Relaxed structures from a DFT study of SiHCl adsorbed on Cu(111)

They can include metastable forms and reference structures, such as a clean host or a free molecule. Learned potentials proposed many of the starting structures, and made any amorphous part.

A slab (ClCu64HSi), relaxed in rev-vdW-DF2 with the first 32 atoms held:
67
Lattice="10.2041 0 0 -5.102 8.837 0 0 0 22.5" pbc="T T F"
Cu 1.276 0.736 6
Cu 3.826 0.736 6
Cu 6.378 0.736 6
Cu 8.929 0.736 6
Cu 0 2.946 6
Cu 2.551 2.946 6
Cu 5.102 2.946 6
Cu 7.653 2.946 6
Cu -1.276 5.155 6
Cu 1.275 5.155 6
Cu 3.826 5.155 6
Cu 6.378 5.155 6
Cu -2.551 7.364 6
Cu 0 7.364 6
Cu 2.551 7.364 6
Cu 5.102 7.364 6
Cu 0 0 8.083
Cu 2.551 0 8.083
Cu 5.102 0 8.083
Cu 7.653 0 8.083
Cu -1.276 2.209 8.083
Cu 1.275 2.209 8.083
Cu 3.826 2.209 8.083
Cu 6.378 2.209 8.083
Cu -2.551 4.418 8.083
Cu 0 4.418 8.083
Cu 2.551 4.418 8.083
Cu 5.102 4.418 8.083
Cu -3.827 6.628 8.083
Cu -1.276 6.628 8.083
Cu 1.276 6.628 8.083
Cu 3.826 6.628 8.083
Cu -0.038 1.492 10.149
Cu 5.072 1.484 10.14
Cu 7.615 1.495 10.15
Cu 1.24 3.706 10.149
Cu 3.788 3.698 10.14
Cu -0.038 5.913 10.149
Cu -3.86 8.126 10.14
Cu -1.301 8.12 10.14
Cu 2.522 1.49 10.153
Cu -1.308 3.701 10.151
Cu 6.345 3.698 10.153
Cu -2.581 5.911 10.153
Cu 2.514 5.925 10.171
Cu 5.07 5.91 10.151
Cu 1.254 8.113 10.165
Cu 3.779 8.115 10.171
Cu 1.23 0.765 12.209
Cu 3.774 0.767 12.223
Cu 6.332 0.842 12.221
Cu 8.887 0.783 12.21
Cu -0.044 2.971 12.211
Cu 2.504 2.97 12.209
Cu 5.052 2.984 12.208
Cu 7.613 2.99 12.215
Cu 3.806 5.147 12.198
Cu -1.334 5.167 12.215
Cu 1.214 5.167 12.21
Cu 6.341 5.176 12.22
Cu -2.609 7.388 12.207
Cu -0.115 7.351 12.22
Cu 5.098 7.385 12.198
Cu 2.594 7.339 12.294
Si 1.129 8.183 13.935
H 2.522 7.38 14.029
Cl 0.725 8.409 15.952

A slab (ClCu64HSi), relaxed in rev-vdW-DF2 with the first 32 atoms held:
67
Lattice="10.2041 0 0 -5.102 8.837 0 0 0 22.5" pbc="T T F"
Cu 1.276 0.736 6
Cu 3.826 0.736 6
Cu 6.378 0.736 6
Cu 8.929 0.736 6
Cu 0 2.946 6
Cu 2.551 2.946 6
Cu 5.102 2.946 6
Cu 7.653 2.946 6
Cu -1.276 5.155 6
Cu 1.275 5.155 6
Cu 3.826 5.155 6
Cu 6.378 5.155 6
Cu -2.551 7.364 6
Cu 0 7.364 6
Cu 2.551 7.364 6
Cu 5.102 7.364 6
Cu 0 0 8.083
Cu 2.551 0 8.083
Cu 5.102 0 8.083
Cu 7.653 0 8.083
Cu -1.276 2.209 8.083
Cu 1.275 2.209 8.083
Cu 3.826 2.209 8.083
Cu 6.378 2.209 8.083
Cu -2.551 4.418 8.083
Cu 0 4.418 8.083
Cu 2.551 4.418 8.083
Cu 5.102 4.418 8.083
Cu -3.827 6.628 8.083
Cu -1.276 6.628 8.083
Cu 1.276 6.628 8.083
Cu 3.826 6.628 8.083
Cu 1.247 3.699 10.141
Cu 3.791 3.702 10.142
Cu -2.582 5.911 10.149
Cu 2.522 5.906 10.142
Cu -3.858 8.118 10.146
Cu -1.308 8.117 10.149
Cu -0.03 1.49 10.155
Cu 2.514 1.498 10.155
Cu 5.064 1.497 10.16
Cu 7.622 1.491 10.156
Cu -1.306 3.699 10.153
Cu 6.337 3.703 10.16
Cu -0.023 5.905 10.157
Cu 5.061 5.91 10.156
Cu 1.245 8.118 10.153
Cu 3.797 8.118 10.154
Cu 1.229 0.745 12.22
Cu 3.785 0.748 12.208
Cu 6.338 0.757 12.212
Cu 8.886 0.76 12.218
Cu 2.479 2.931 12.233
Cu -0.047 2.961 12.219
Cu 5.065 2.967 12.227
Cu 7.615 2.969 12.212
Cu -1.313 5.179 12.21
Cu 1.237 5.176 12.227
Cu 3.805 5.223 12.235
Cu 6.347 5.185 12.209
Cu -2.589 7.386 12.216
Cu -0.039 7.384 12.21
Cu 2.515 7.396 12.218
Cu 5.071 7.4 12.22
Si 2.852 4.244 14.091
H 1.867 4.821 15.065
Cl 4.25 3.398 15.416

A slab (ClCu64HSi), relaxed in rev-vdW-DF2 with the first 32 atoms held:
67
Lattice="10.2041 0 0 -5.102 8.837 0 0 0 22.5" pbc="T T F"
Cu 1.276 0.736 6
Cu 3.826 0.736 6
Cu 6.378 0.736 6
Cu 8.929 0.736 6
Cu 0 2.946 6
Cu 2.551 2.946 6
Cu 5.102 2.946 6
Cu 7.653 2.946 6
Cu -1.276 5.155 6
Cu 1.275 5.155 6
Cu 3.826 5.155 6
Cu 6.378 5.155 6
Cu -2.551 7.364 6
Cu 0 7.364 6
Cu 2.551 7.364 6
Cu 5.102 7.364 6
Cu 0 0 8.083
Cu 2.551 0 8.083
Cu 5.102 0 8.083
Cu 7.653 0 8.083
Cu -1.276 2.209 8.083
Cu 1.275 2.209 8.083
Cu 3.826 2.209 8.083
Cu 6.378 2.209 8.083
Cu -2.551 4.418 8.083
Cu 0 4.418 8.083
Cu 2.551 4.418 8.083
Cu 5.102 4.418 8.083
Cu -3.827 6.628 8.083
Cu -1.276 6.628 8.083
Cu 1.276 6.628 8.083
Cu 3.826 6.628 8.083
Cu 2.521 1.491 10.141
Cu -1.308 3.703 10.139
Cu 1.247 3.694 10.142
Cu -2.583 5.907 10.139
Cu -0.034 5.911 10.146
Cu 2.519 5.903 10.145
Cu -1.315 8.12 10.147
Cu 1.237 8.119 10.147
Cu -0.025 1.491 10.155
Cu 5.06 1.505 10.173
Cu 7.615 1.487 10.154
Cu 3.802 3.688 10.176
Cu 6.337 3.699 10.162
Cu 5.068 5.911 10.157
Cu -3.854 8.126 10.161
Cu 3.792 8.116 10.152
Cu 1.217 0.748 12.228
Cu 3.772 0.678 12.222
Cu 6.34 0.739 12.214
Cu 8.886 0.753 12.219
Cu -0.059 2.97 12.21
Cu 2.441 3 12.224
Cu 7.648 2.97 12.197
Cu -1.315 5.179 12.209
Cu 1.221 5.188 12.212
Cu 3.772 5.196 12.218
Cu 6.354 5.208 12.203
Cu -2.604 7.367 12.207
Cu -0.039 7.371 12.214
Cu 2.507 7.385 12.215
Cu 5.051 7.388 12.218
Cu 5.146 3.023 12.281
Si 3.697 2.172 13.938
H 5.088 2.998 14.001
Cl 3.319 1.988 15.962

A slab (ClCu64HSi), relaxed in rev-vdW-DF2 with the first 32 atoms held:
67
Lattice="10.2041 0 0 -5.102 8.837 0 0 0 22.5" pbc="T T F"
Cu 1.276 0.736 6
Cu 3.826 0.736 6
Cu 6.378 0.736 6
Cu 8.929 0.736 6
Cu 0 2.946 6
Cu 2.551 2.946 6
Cu 5.102 2.946 6
Cu 7.653 2.946 6
Cu -1.276 5.155 6
Cu 1.275 5.155 6
Cu 3.826 5.155 6
Cu 6.378 5.155 6
Cu -2.551 7.364 6
Cu 0 7.364 6
Cu 2.551 7.364 6
Cu 5.102 7.364 6
Cu 0 0 8.083
Cu 2.551 0 8.083
Cu 5.102 0 8.083
Cu 7.653 0 8.083
Cu -1.276 2.209 8.083
Cu 1.275 2.209 8.083
Cu 3.826 2.209 8.083
Cu 6.378 2.209 8.083
Cu -2.551 4.418 8.083
Cu 0 4.418 8.083
Cu 2.551 4.418 8.083
Cu 5.102 4.418 8.083
Cu -3.827 6.628 8.083
Cu -1.276 6.628 8.083
Cu 1.276 6.628 8.083
Cu 3.826 6.628 8.083
Cu 2.52 1.488 10.148
Cu -1.309 3.703 10.148
Cu 6.347 3.705 10.145
Cu -3.857 8.12 10.143
Cu -1.309 8.121 10.14
Cu -0.02 1.488 10.154
Cu 5.061 1.492 10.157
Cu 7.621 1.495 10.152
Cu 1.247 3.695 10.158
Cu 3.793 3.695 10.16
Cu -2.585 5.92 10.157
Cu -0.031 5.913 10.155
Cu 2.52 5.91 10.153
Cu 5.068 5.909 10.155
Cu 1.242 8.124 10.153
Cu 3.799 8.122 10.152
Cu 1.191 0.747 12.243
Cu 3.837 0.757 12.238
Cu 6.351 0.763 12.218
Cu 8.878 0.763 12.217
Cu -0.048 2.975 12.208
Cu 2.514 2.976 12.224
Cu 5.076 2.982 12.21
Cu 7.614 2.976 12.216
Cu -1.315 5.182 12.211
Cu 1.237 5.18 12.215
Cu 3.787 5.181 12.219
Cu 6.341 5.182 12.215
Cu -2.592 7.389 12.222
Cu -0.03 7.385 12.223
Cu 2.513 7.385 12.215
Cu 5.053 7.382 12.223
Si 2.523 0.392 14.096
H -2.572 8.098 15.081
Cl 2.509 2.043 15.4
